Relaxed crystal structures

AgGaCr4S8 (F-43m), relaxed in r2SCAN:
{"group": "F-43m", "cell": {"a": 10.099}, "sites": [["Ag", "4a", 0, 0, 0], ["Ga", "4c", 0.25, 0.25, 0.25], ["Cr", "16e", 0.6283, 0.6283, 0.6283], ["S", "16e", 0.3829, 0.3829, 0.3829], ["S", "16e", 0.8608, 0.8608, 0.8608]]}

FeC3O3S (P-1), relaxed in r2SCAN:
{"group": "P-1", "cell": {"a": 6.626, "b": 7.702, "c": 11.704, "alpha": 84.52, "beta": 74.47, "gamma": 78.23}, "sites": [["Fe", "2i", 0.1357, 0.0023, 0.2266], ["Fe", "2i", 0.2945, 0.6799, 0.2667], ["C", "2i", 0.0562, 0.6, 0.3287], ["C", "2i", 0.1019, 0.2051, 0.143], ["C", "2i", 0.1331, 0.017, 0.7153], ["C", "2i", 0.1572, 0.0909, 0.355], ["C", "2i", 0.3456, 0.7054, 0.4042], ["C", "2i", 0.4646, 0.4727, 0.2325], ["O", "2i", 0.0787, 0.3394, 0.0921], ["O", "2i", 0.0988, 0.4533, 0.6334], ["O", "2i", 0.1697, 0.1505, 0.4383], ["O", "2i", 0.307, 0.0331, 0.6783], ["O", "2i", 0.3781, 0.7226, 0.4933], ["O", "2i", 0.4288, 0.6635, 0.7882], ["S", "2i", 0.2439, 0.7932, 0.0909], ["S", "2i", 0.4714, 0.8736, 0.1478]]}

Ag2CrF8 (P-1), relaxed in r2SCAN:
{"group": "P-1", "cell": {"a": 4.219, "b": 5.315, "c": 6.708, "alpha": 68.28, "beta": 90.03, "gamma": 91.8}, "sites": [["Ag", "2i", 0.2291, 0.2916, 0.4131], ["Cr", "1a", 0, 0, 0], ["F", "2i", 0.2525, 0.0986, 0.7564], ["F", "2i", 0.2283, 0.7101, 0.1308], ["F", "2i", 0.2413, 0.2018, 0.1084], ["F", "2i", 0.2692, 0.7044, 0.5711]]}

Ag2CrF8 (P-1), relaxed in r2SCAN:
{"group": "P-1", "cell": {"a": 5.134, "b": 5.514, "c": 5.749, "alpha": 75.32, "beta": 89.06, "gamma": 86.02}, "sites": [["Ag", "1a", 0, 0, 0], ["Ag", "1f", 0.5, 0, 0.5], ["Cr", "1e", 0.5, 0.5, 0], ["F", "2i", 0.1822, 0.1003, 0.6791], ["F", "2i", 0.2669, 0.579, 0.7663], ["F", "2i", 0.314, 0.2279, 0.1713], ["F", "2i", 0.3189, 0.7126, 0.1541]]}

MgFeCr4O8 (F-43m), relaxed in r2SCAN:
{"group": "F-43m", "cell": {"a": 8.345}, "sites": [["Mg", "4a", 0, 0, 0], ["Fe", "4c", 0.25, 0.25, 0.25], ["Cr", "16e", 0.6252, 0.6252, 0.6252], ["O", "16e", 0.3867, 0.3867, 0.3867], ["O", "16e", 0.8638, 0.8638, 0.8638]]}
